Relaxed structures from a DFT study of the asymmetric 48.9° grain boundary (1 -4 0)/(-10 -2 7) (Σ51) in fluorite AuAl2

They can include metastable forms and reference structures, such as a clean host or a free molecule. Learned potentials proposed many of the starting structures, and made any amorphous part.

A form of the boundary (262 Al and 131 Au atoms), relaxed in r2SCAN:
393
Lattice="15.3279 0 0.0038 4.7163 14.5843 0.0038 0.502 0.2324 32.1729" pbc="T T T"
Al 6.77 1.193 0.01
Al 16.81 8.52 0.013
Al 15.033 10.98 0.003
Au 12.094 6.923 0.349
Au 15.607 2.051 0.366
Au 8.561 11.832 0.386
Al 10.888 0.474 0.723
Al 9.126 2.877 0.713
Al 7.354 5.343 0.703
Al 5.601 7.787 0.741
Al 3.815 10.261 0.732
Al 17.39 12.675 0.717
Au 4.412 1.346 1.143
Au 16.207 6.202 1.06
Au 12.69 11.125 1.118
Al 13.248 2.185 1.445
Al 11.488 4.624 1.424
Al 9.736 7.065 1.432
Al 7.94 9.54 1.445
Al 6.198 11.98 1.485
Al 19.752 14.358 1.49
Au 4.996 5.468 1.797
Au 16.786 10.407 1.838
Au 8.531 0.612 1.867
Al 13.85 6.312 2.15
Al 12.07 8.819 2.13
Al 2.042 1.497 2.196
Al 15.584 3.929 2.168
Al 10.335 11.264 2.215
Al 8.568 13.644 2.25
Au 9.138 4.751 2.504
Au 5.573 9.679 2.545
Au 17.378 14.485 2.563
Al 16.187 8.087 2.825
Al 4.369 3.217 2.942
Al 2.639 5.634 2.874
Al 6.183 0.79 2.951
Al 14.448 10.555 2.959
Al 12.685 12.925 3.005
Au 9.729 8.955 3.235
Au 13.235 4.052 3.282
Au 6.212 13.812 3.338
Al 6.771 4.883 3.587
Al 4.967 7.362 3.559
Al 3.231 9.829 3.63
Al 10.306 0.043 3.658
Al 8.495 2.5 3.661
Al 16.801 12.221 3.735
Au 13.84 8.204 3.901
Au 1.989 3.37 4.02
Au 10.338 13.069 4.122
Al 9.088 6.662 4.223
Al 12.617 1.766 4.328
Al 7.373 9.113 4.296
Al 10.865 4.156 4.351
Al 5.564 11.528 4.383
Al 19.139 13.846 4.395
Au 2.608 7.538 4.648
Au 6.156 2.691 4.801
Au 14.475 12.375 4.89
Al 11.516 8.357 5.014
Al 1.537 1.08 5.135
Al 14.947 3.537 5.145
Al 13.194 5.925 5.093
Al 9.765 10.768 5.089
Au 6.759 6.778 5.319
Al 7.94 13.312 5.266
Au 10.207 1.905 5.493
Au 18.572 11.592 5.564
Al 5.542 0.432 5.735
Al 17.077 5.272 5.718
Al 15.518 7.579 5.713
Al 13.877 10.055 5.763
Al 3.755 2.884 5.896
Au 14.459 1.19 6.058
Au 10.824 6.071 6.055
Au 7.404 10.975 6.102
Al 12.117 12.603 6.09
Al 4.503 7.244 6.452
Al 17.842 9.301 6.53
Al 6.012 4.582 6.575
Al 14.903 14.163 6.645
Al 7.9 1.721 6.75
Au 11.553 10.164 6.872
Al 16.388 11.725 7.04
Au 3.376 0.642 7.129
Al 12.145 1.509 7.087
Al 8.472 6.017 7.147
Al 7.44 8.538 7.068
Au 14.723 5.293 7.17
Al 10.327 3.801 7.352
Au 3.527 4.973 7.358
Al 10.063 8.119 7.49
Al 13.238 7.542 7.688
Au 15.43 9.279 7.651
Al 0.932 0.98 7.853
Al 4.387 11.23 7.864
Au 6.287 13.032 7.863
Al 16.636 6.815 8.191
Al 10.831 14.538 8.196
Au 7.861 3.766 8.258
Al 12.865 3.8 8.41
Au 5.419 8.888 8.605
Al 7.201 10.773 8.644
Al 15.639 3.437 8.815
Au 11.998 12.31 8.776
Al 13.531 14.377 8.804
Al 16.607 14.005 8.913
Au 13.863 1.368 9.015
Al 3.134 2.817 9.008
Al 3.955 6.908 9.063
Al 10.21 10.478 9.069
Al 6.853 6.713 9.298
Al 13.439 10.139 9.279
Au 5.235 4.671 9.494
Au 11.547 8.261 9.585
Al 19.718 13.658 9.579
Al 9.667 6.399 9.726
Au 17.868 11.856 9.65
Al 6.296 2.396 9.88
Au 4.401 0.657 9.957
Al 16.233 9.86 9.982
Au 10.899 4.162 10.148
Al 12.675 6.029 10.123
Al 7.359 13.357 10.183
Al 9.101 2.315 10.296
Al 3.707 9.594 10.392
Al 15.591 5.684 10.629
Au 17.36 7.556 10.576
Al 10.267 12.957 10.629
Al 12.047 1.896 10.798
Au 8.467 11.068 10.793
Au 14.946 14.61 10.901
Al 6.686 9.164 10.951
Au 1.454 3.458 11.139
Al 13.198 12.603 11.063
Al 3.301 5.245 11.173
Al 14.998 1.555 11.323
Al 9.725 8.855 11.427
Al 16.132 12.386 11.54
Au 7.951 6.988 11.577
Au 14.433 10.432 11.726
Al 2.611 1.238 11.778
Al 6.25 5.033 11.757
Al 12.672 8.551 11.878
Au 5.549 13.896 11.921
Al 19.089 12.024 12.024
Al 9.139 4.706 12.073
Au 7.39 2.748 12.222
Al 5.563 0.883 12.304
Al 15.573 8.181 12.343
Au 13.812 6.249 12.396
Al 12.032 4.348 12.543
Al 6.702 11.666 12.608
Au 4.904 9.785 12.695
Al 8.523 0.516 12.814
Al 3.213 7.829 12.868
Au 11.449 13.235 12.902
Al 15.011 4.006 13.024
Au 13.219 2.129 13.119
Al 9.681 11.323 13.084
Al 11.441 0.243 13.232
Al 6.128 7.544 13.344
Al 2.619 3.678 13.498
Au 4.399 5.597 13.464
Al 12.642 11.01 13.529
Au 10.894 9.099 13.703
Al 19.126 14.489 13.764
Al 9.121 7.187 13.851
Au 17.334 12.59 13.856
Al 5.575 3.342 14.029
Al 15.59 10.663 14.034
Au 3.785 1.454 14.111
Al 12.049 6.839 14.246
Al 6.726 14.139 14.242
Au 10.288 4.927 14.379
Al 8.535 3.016 14.531
Al 18.494 10.353 14.54
Au 16.749 8.413 14.637
Al 15.009 6.479 14.715
Al 9.678 13.801 14.738
Au 7.905 11.905 14.894
Al 11.472 2.683 14.971
Al 6.12 10.005 15.004
Au 9.706 0.778 15.118
Al 2.607 6.169 15.247
Al 12.624 13.473 15.227
Au 16.189 4.241 15.326
Al 14.403 2.343 15.447
Al 9.089 9.671 15.494
Au 7.311 7.777 15.636
Al 5.585 5.831 15.746
Al 15.589 13.141 15.73
Au 13.809 11.242 15.841
Al 2.031 2.011 15.977
Al 12.065 9.311 15.989
Au 0.255 0.119 16.086
Al 8.489 5.512 16.183
Al 18.523 12.811 16.195
Au 6.745 3.58 16.332
Al 4.965 1.681 16.442
Al 14.97 8.992 16.427
Au 13.243 7.046 16.537
Al 11.465 5.151 16.678
Al 6.151 12.48 16.726
Au 4.365 10.582 16.847
Al 7.93 1.349 16.946
Al 17.948 8.654 16.926
Au 10.848 14.045 17.055
Al 14.434 4.817 17.169
Al 9.082 12.14 17.201
Au 12.65 2.918 17.279
Al 10.876 1.021 17.435
Au 3.805 6.41 17.536
Al 5.545 8.344 17.458
Al 2.06 4.47 17.633
Al 12.019 11.806 17.642
Au 10.266 9.895 17.794
Al 13.828 0.683 17.93
Al 8.505 7.984 17.926
Al 4.964 4.16 18.139
Al 14.979 11.48 18.144
Au 16.769 13.368 18.061
Au 3.221 2.232 18.317
Al 11.433 7.635 18.322
Al 1.428 0.334 18.408
Au 9.66 5.724 18.47
Al 7.912 3.812 18.644
Au 16.155 9.226 18.708
Al 17.935 11.145 18.674
Al 14.427 7.279 18.828
Al 9.113 14.58 18.941
Al 10.873 3.499 19.089
Al 5.543 10.817 19.149
Au 7.335 12.693 19.053
Au 9.105 1.588 19.27
Al 17.341 6.993 19.305
Al 12.031 14.306 19.359
Au 15.651 5.038 19.478
Al 13.852 3.157 19.565
Al 8.522 10.475 19.629
Al 4.981 6.641 19.829
Au 6.742 8.574 19.776
Al 14.991 13.94 19.868
Au 13.164 12.074 19.95
Al 1.466 2.798 20.149
Al 11.415 10.116 20.099
Au 15.005 0.927 20.251
Al 7.882 6.272 20.295
Au 6.121 4.39 20.447
Al 14.304 9.789 20.416
Al 17.943 13.585 20.395
Al 4.422 2.436 20.633
Au 12.603 7.835 20.596
Al 10.83 5.967 20.746
Al 5.557 13.268 20.85
Al 17.253 9.577 21
Au 19.1 11.365 21.034
Al 7.356 2.22 21.11
Al 13.868 5.658 21.222
Au 5.608 0.212 21.272
Au 12.087 3.754 21.379
Al 8.508 12.926 21.375
Al 10.287 1.866 21.544
Al 4.964 9.138 21.543
Au 3.194 7.267 21.597
Al 16.847 5.228 21.781
Al 11.453 12.507 21.877
Al 13.196 1.465 21.99
Al 7.879 8.793 22.05
Au 9.655 10.661 22.025
Al 4.321 4.962 22.191
Au 16.154 14.165 22.215
Al 14.258 12.426 22.292
Al 10.887 8.423 22.447
Au 2.687 2.966 22.523
Al 0.837 1.165 22.594
Au 9.007 6.561 22.588
Au 15.319 10.151 22.679
Al 7.115 4.684 22.893
Al 13.701 8.109 22.875
Al 10.345 4.344 23.104
Al 16.599 7.914 23.109
Al 17.42 12.005 23.165
Au 6.692 13.454 23.158
Al 3.947 0.818 23.26
Al 7.023 0.445 23.369
Au 8.556 2.513 23.397
Al 4.915 11.386 23.358
Al 13.354 4.049 23.529
Au 15.135 5.934 23.567
Al 7.69 11.023 23.763
Au 12.693 11.057 23.914
Al 9.723 0.284 23.976
Al 3.918 8.007 23.982
Au 14.267 1.791 24.31
Al 16.167 3.593 24.309
Al 19.623 13.842 24.32
Au 5.124 5.543 24.521
Al 7.316 7.28 24.484
Al 10.492 6.703 24.683
Au 17.027 9.849 24.814
Al 10.227 11.022 24.82
Al 12.082 8.805 25.025
Au 5.831 9.53 25.003
Au 17.178 14.18 25.044
Al 4.166 3.097 25.132
Al 13.114 6.284 25.105
Al 8.409 13.313 25.086
Au 9.001 4.658 25.301
Al 12.654 13.101 25.423
Al 5.651 0.66 25.527
Al 2.712 5.521 25.643
Al 14.542 10.24 25.598
Al 16.051 7.578 25.721
Al 8.437 2.219 26.083
Au 13.15 3.848 26.07
Au 9.73 8.752 26.118
Au 6.095 13.632 26.115
Al 16.799 11.938 26.277
Al 6.677 4.767 26.41
Al 15.012 14.39 26.437
Al 5.036 7.244 26.46
Al 3.477 9.55 26.455
Au 1.982 3.23 26.609
Au 10.347 12.917 26.68
Al 12.614 1.511 26.907
Au 13.795 8.045 26.854
Al 5.607 11.285 27.028
Al 19.017 13.743 27.037
Al 10.789 4.055 27.084
Al 7.36 8.897 27.08
Al 9.039 6.465 27.159
Au 6.079 2.447 27.282
Au 14.398 12.131 27.372
Au 17.946 7.285 27.524
Al 1.416 0.976 27.777
Al 14.991 3.295 27.79
Al 9.689 10.667 27.822
Al 7.937 13.056 27.845
Al 13.181 5.709 27.877
Al 11.466 8.161 27.949
Au 10.216 1.754 28.051
Au 18.566 11.453 28.152
Au 6.714 6.619 28.272
Al 3.753 2.601 28.438
Al 1.995 4.994 28.539
Al 12.059 12.322 28.512
Al 10.248 14.78 28.515
Al 15.587 7.46 28.614
Al 13.784 9.94 28.586
Au 14.342 1.01 28.835
Au 10.825 5.867 28.937
Au 7.32 10.77 28.89
Al 7.869 1.898 29.168
Al 6.106 4.268 29.214
Al 16.185 11.605 29.231
Al 14.371 14.033 29.222
Al 4.367 6.736 29.348
Al 17.915 9.188 29.299
Au 3.176 0.338 29.61
Au 14.981 5.143 29.627
Au 11.416 10.072 29.669
Al 11.986 1.179 29.923
Al 10.22 3.559 29.958
Al 8.484 6.004 30.042
Al 6.704 8.511 30.023
Al 4.97 10.894 30.004
Al 18.512 13.326 29.977
Au 3.769 4.416 30.335
Au 12.023 14.211 30.306
Au 15.559 9.354 30.375
Al 0.802 0.464 30.683
Al 14.356 2.843 30.688
Al 12.614 5.283 30.728
Al 10.819 7.757 30.74
Al 9.066 10.198 30.748
Al 7.306 12.638 30.728
Au 16.142 13.476 31.03
Au 7.864 3.697 31.054
Au 4.347 8.621 31.112
Al 16.739 4.561 31.441
Al 14.953 7.036 31.431
Al 9.666 14.349 31.45
Al 3.164 2.148 31.456
Al 13.2 9.479 31.47
Al 11.429 11.946 31.459
Au 11.994 2.991 31.786
Au 8.461 7.899 31.824
Au 4.947 12.771 31.807
Al 5.521 3.843 32.169
Al 3.744 6.303 32.159
Al 13.784 13.63 32.163

A form of the boundary (262 Al and 131 Au atoms), relaxed in r2SCAN:
393
Lattice="15.3279 0 -0.0076 4.7163 14.5843 -0.0081 0.6772 0.2676 32.2164" pbc="T T T"
Al 6.762 1.186 -0.002
Al 16.809 8.512 0.014
Al 15.021 10.97 0.011
Al 13.266 13.386 0.002
Au 15.62 2.051 0.352
Au 12.094 6.935 0.357
Au 8.554 11.829 0.398
Al 10.896 0.481 0.729
Al 9.137 2.887 0.706
Al 7.361 5.345 0.704
Al 5.597 7.791 0.733
Al 3.805 10.25 0.729
Al 17.379 12.662 0.726
Au 4.423 1.344 1.125
Au 16.212 6.213 1.077
Au 12.672 11.114 1.118
Al 13.256 2.174 1.426
Al 11.487 4.631 1.401
Al 9.737 7.076 1.438
Al 7.942 9.526 1.455
Al 6.19 11.971 1.492
Al 19.763 14.365 1.484
Au 5.002 5.483 1.801
Au 16.775 10.387 1.839
Au 8.532 0.626 1.856
Al 2.054 1.484 2.182
Al 15.604 3.927 2.156
Al 13.853 6.334 2.177
Al 12.075 8.81 2.166
Al 10.32 11.25 2.228
Al 8.565 13.65 2.246
Au 9.149 4.757 2.508
Au 5.563 9.67 2.538
Au 17.387 14.482 2.571
Al 6.185 0.775 2.938
Al 4.402 3.214 2.916
Al 2.645 5.647 2.895
Al 16.179 8.081 2.882
Al 14.43 10.549 2.959
Al 12.658 12.934 2.981
Au 13.24 4.05 3.229
Au 9.727 8.948 3.263
Au 6.224 13.811 3.353
Al 10.312 0.064 3.638
Al 6.781 4.878 3.584
Al 4.949 7.371 3.586
Al 18.551 9.816 3.645
Al 8.522 2.505 3.653
Al 16.785 12.215 3.696
Au 2.037 3.355 3.989
Au 13.843 8.211 3.977
Au 10.305 13.062 4.125
Al 9.087 6.661 4.237
Al 12.642 1.781 4.321
Al 10.897 4.152 4.331
Al 7.352 9.096 4.3
Al 19.164 13.868 4.347
Al 5.565 11.511 4.364
Au 2.583 7.531 4.721
Au 6.191 2.669 4.782
Au 14.436 12.404 4.839
Al 14.979 3.482 5.049
Al 13.188 5.911 5.057
Al 11.512 8.359 5.062
Al 9.757 10.758 5.114
Al 1.551 1.095 5.151
Au 6.761 6.758 5.331
Al 7.915 13.299 5.31
Au 10.24 1.925 5.494
Au 18.572 11.619 5.564
Al 5.535 0.42 5.738
Al 17.133 5.264 5.717
Al 3.797 2.837 5.833
Al 13.858 10.078 5.781
Al 15.503 7.581 5.857
Au 14.474 1.182 6.068
Au 10.833 6.036 6.054
Au 7.377 10.944 6.111
Al 12.091 12.609 6.081
Al 4.475 7.109 6.446
Al 17.834 9.34 6.525
Al 6.038 4.558 6.577
Al 14.757 14.201 6.609
Al 7.901 1.736 6.723
Al 16.214 11.79 6.779
Au 11.56 10.187 6.902
Au 14.792 5.243 6.951
Al 12.133 1.5 7.118
Al 7.512 8.516 7.075
Au 3.377 0.669 7.162
Al 8.501 6.007 7.158
Al 18.531 13.546 7.28
Al 10.381 3.814 7.419
Au 3.539 4.82 7.403
Al 10.153 8.09 7.529
Au 15.487 9.473 7.66
Al 4.537 11.13 7.831
Al 0.955 1.125 7.942
Au 6.395 13.043 7.91
Al 10.856 14.543 8.188
Au 7.894 3.748 8.255
Al 13.079 3.772 8.357
Al 16.456 4.171 8.54
Au 5.484 8.836 8.63
Al 15.117 7.168 8.673
Al 7.283 10.756 8.66
Au 12.025 12.333 8.787
Al 13.506 14.445 8.846
Al 16.353 13.909 8.88
Au 13.851 1.193 9.023
Al 3.895 6.889 9.007
Al 3.368 2.751 9.122
Al 10.281 10.468 9.116
Al 6.904 6.699 9.308
Al 13.457 10.116 9.263
Au 5.308 4.674 9.507
Al 9.785 6.382 9.715
Au 11.587 8.284 9.656
Au 17.99 11.934 9.681
Al 4.62 13.635 9.701
Al 6.378 2.387 9.901
Au 4.503 0.614 10.016
Al 16.305 9.927 9.998
Au 11.093 4.182 10.118
Al 12.871 6.109 10.1
Al 7.459 13.341 10.232
Al 9.211 2.387 10.29
Al 3.768 9.605 10.382
Au 17.373 7.617 10.565
Al 10.336 12.933 10.676
Al 12.127 1.885 10.8
Al 15.685 5.713 10.815
Au 8.524 11.047 10.831
Au 14.968 14.633 10.933
Al 6.751 9.14 10.961
Au 1.52 3.455 11.074
Al 13.24 12.605 11.075
Al 3.352 5.299 11.152
Al 15.065 1.56 11.281
Al 9.786 8.853 11.482
Au 8.047 6.971 11.573
Al 16.209 12.417 11.56
Au 14.501 10.463 11.736
Al 2.683 1.258 11.798
Al 6.327 5.042 11.759
Al 12.755 8.556 11.912
Au 5.652 13.911 11.995
Al 9.26 4.707 12.064
Al 19.169 12.034 12.07
Au 7.483 2.771 12.225
Al 5.66 0.896 12.347
Al 15.624 8.216 12.398
Al 12.122 4.358 12.539
Au 13.871 6.256 12.521
Al 6.773 11.656 12.648
Au 4.962 9.781 12.7
Al 8.576 0.527 12.857
Al 3.255 7.841 12.866
Au 11.514 13.233 12.942
Al 15.085 3.989 13.03
Au 13.295 2.125 13.117
Al 9.744 11.327 13.124
Al 11.503 0.254 13.242
Al 6.193 7.543 13.33
Au 4.452 5.608 13.448
Al 2.682 3.681 13.481
Al 12.719 11.018 13.565
Au 10.972 9.11 13.738
Al 19.197 14.503 13.79
Al 9.206 7.185 13.858
Au 17.403 12.606 13.88
Al 5.651 3.359 14.029
Au 3.86 1.472 14.123
Al 15.654 10.68 14.062
Al 12.111 6.858 14.316
Al 6.819 14.148 14.296
Au 10.374 4.928 14.388
Al 8.618 3.025 14.539
Al 18.571 10.369 14.564
Au 16.828 8.437 14.671
Al 15.096 6.499 14.793
Al 9.746 13.809 14.775
Au 7.969 11.905 14.933
Al 11.554 2.687 14.986
Al 6.183 10.009 15.019
Au 9.783 0.784 15.136
Au 16.272 4.246 15.334
Al 2.683 6.182 15.257
Al 12.7 13.479 15.258
Al 14.482 2.348 15.448
Al 9.162 9.672 15.522
Au 7.38 7.771 15.615
Al 5.647 5.828 15.738
Al 15.667 13.151 15.763
Au 13.887 11.251 15.882
Al 2.11 2.02 15.998
Al 12.14 9.326 16.027
Au 20.375 14.712 16.093
Al 8.565 5.514 16.19
Al 18.595 12.819 16.219
Au 6.818 3.588 16.335
Al 5.038 1.689 16.454
Al 15.059 9.011 16.478
Au 13.325 7.068 16.602
Al 11.543 5.167 16.695
Al 6.224 12.492 16.768
Au 4.433 10.593 16.883
Al 8.006 1.36 16.959
Al 18.022 8.657 16.96
Au 10.923 14.055 17.081
Al 14.522 4.83 17.197
Al 9.152 12.152 17.231
Au 12.737 2.935 17.284
Al 10.96 1.03 17.442
Al 5.609 8.34 17.424
Au 3.877 6.402 17.546
Al 2.134 4.471 17.653
Al 12.087 11.814 17.678
Au 10.331 9.911 17.829
Al 13.886 0.691 17.921
Al 8.594 7.981 17.901
Au 16.845 13.368 18.094
Al 5.051 4.159 18.155
Al 15.054 11.48 18.188
Au 3.303 2.234 18.337
Al 1.508 0.336 18.426
Al 11.499 7.655 18.359
Au 9.733 5.73 18.479
Al 7.986 3.821 18.652
Al 18.024 11.158 18.736
Au 16.254 9.231 18.769
Al 14.512 7.296 18.887
Al 9.202 14.585 18.975
Al 10.961 3.512 19.092
Au 7.41 12.715 19.1
Al 5.62 10.85 19.187
Au 9.191 1.606 19.275
Al 17.45 6.998 19.35
Al 12.129 14.312 19.36
Au 15.743 5.058 19.516
Al 13.932 3.183 19.569
Au 6.834 8.583 19.696
Al 8.583 10.481 19.677
Al 5.081 6.624 19.819
Al 15.046 13.943 19.87
Au 13.223 12.068 19.992
Al 1.537 2.806 20.146
Au 15.053 0.929 20.222
Al 11.445 10.132 20.153
Al 7.95 6.283 20.305
Al 18.022 13.582 20.418
Au 6.204 4.376 20.481
Al 14.378 9.797 20.458
Au 12.659 7.869 20.643
Al 4.496 2.423 20.657
Al 10.919 5.986 20.735
Al 5.64 13.279 20.936
Al 7.465 2.234 21.142
Al 17.353 9.54 21.065
Au 19.185 11.384 21.143
Au 5.737 0.206 21.284
Al 13.954 5.7 21.256
Au 12.181 3.792 21.386
Al 5.02 9.126 21.402
Al 8.578 12.954 21.417
Al 10.369 1.906 21.541
Au 3.332 7.222 21.652
Al 16.937 5.234 21.835
Al 11.494 12.452 21.927
Al 13.246 1.499 21.985
Al 7.834 8.73 22.117
Au 9.613 10.657 22.099
Al 4.4 4.912 22.219
Au 16.203 14.226 22.201
Al 14.327 12.452 22.316
Al 16.085 1.204 22.516
Au 2.715 2.905 22.536
Al 10.92 8.458 22.502
Au 9.118 6.555 22.561
Au 15.397 10.165 22.71
Al 13.802 8.14 22.909
Al 7.248 4.723 22.954
Al 10.424 4.371 23.1
Al 17.337 12.089 23.095
Al 16.81 7.95 23.21
Au 6.854 13.646 23.194
Al 4.352 0.93 23.337
Al 7.199 0.394 23.371
Au 8.68 2.506 23.43
Al 5.588 7.671 23.543
Al 13.423 4.083 23.557
Au 15.222 6.003 23.587
Al 4.249 10.668 23.677
Al 7.626 11.067 23.86
Al 9.849 0.296 24.029
Au 12.811 11.091 23.962
Au 14.311 1.796 24.306
Al 19.75 13.715 24.275
Al 16.168 3.709 24.386
Au 5.219 5.366 24.557
Al 10.552 6.749 24.688
Au 17.166 10.019 24.814
Al 10.324 11.026 24.798
Al 2.174 1.294 24.937
Al 13.194 6.323 25.141
Al 12.205 8.832 25.059
Al 8.572 13.339 25.099
Au 17.329 14.171 25.055
Au 9.145 4.653 25.315
Au 5.914 9.596 25.266
Al 4.492 3.05 25.438
Al 12.805 13.103 25.494
Al 5.949 0.638 25.608
Al 14.668 10.282 25.64
Al 2.871 5.5 25.692
Al 16.23 7.73 25.77
Al 8.615 2.23 26.136
Au 13.329 3.895 26.105
Au 6.232 13.657 26.148
Au 9.872 8.803 26.163
Al 6.847 4.761 26.436
Al 5.202 7.259 26.359
Al 16.909 12.003 26.383
Al 18.9 9.575 26.492
Al 15.17 14.419 26.479
Au 2.134 3.221 26.653
Au 10.465 12.914 26.723
Al 12.79 1.54 26.906
Au 13.944 8.081 26.885
Al 10.948 4.081 27.102
Al 19.155 13.745 27.066
Al 9.193 6.481 27.154
Al 7.518 8.928 27.159
Al 5.726 11.358 27.167
Au 6.269 2.435 27.378
Au 14.515 12.171 27.435
Au 18.122 7.309 27.496
Al 1.541 0.971 27.869
Al 15.14 3.328 27.853
Al 13.354 5.744 27.917
Al 9.808 10.687 27.885
Al 8.063 13.058 27.896
Al 11.618 8.179 27.979
Au 10.4 1.777 28.092
Au 6.863 6.629 28.24
Au 18.668 11.484 28.228
Al 3.921 2.624 28.521
Al 2.154 5.024 28.571
Al 15.757 7.469 28.631
Al 13.924 9.962 28.633
Al 12.184 12.334 28.564
Al 10.393 14.776 28.579
Au 14.482 1.028 28.864
Au 10.978 5.891 28.953
Au 7.466 10.79 28.988
Al 8.047 1.905 29.235
Al 6.275 4.29 29.258
Al 4.526 6.758 29.334
Al 18.06 9.193 29.321
Al 16.303 11.625 29.301
Al 14.521 14.065 29.279
Au 3.319 0.357 29.646
Au 15.143 5.17 29.679
Au 11.556 10.082 29.709
Al 12.14 1.19 29.97
Al 10.385 3.589 29.989
Al 6.852 8.505 30.04
Al 18.651 13.355 30.034
Al 8.631 6.029 30.05
Al 5.101 10.912 30.061
Au 3.93 4.452 30.377
Au 15.703 9.356 30.416
Au 12.174 14.214 30.36
Al 0.943 0.474 30.733
Al 14.516 2.868 30.724
Al 12.764 5.314 30.762
Al 10.968 7.763 30.778
Al 9.218 10.208 30.816
Al 7.449 12.665 30.791
Au 8.033 3.725 31.098
Au 4.494 8.626 31.139
Au 16.282 13.495 31.092
Al 3.327 2.177 31.491
Al 16.9 4.59 31.488
Al 15.108 7.048 31.484
Al 13.344 9.494 31.513
Al 11.568 11.952 31.51
Al 9.81 14.358 31.488
Au 12.152 3.011 31.819
Au 8.612 7.905 31.86
Au 5.085 12.789 31.865
Al 5.684 3.869 32.205
Al 3.897 6.327 32.203
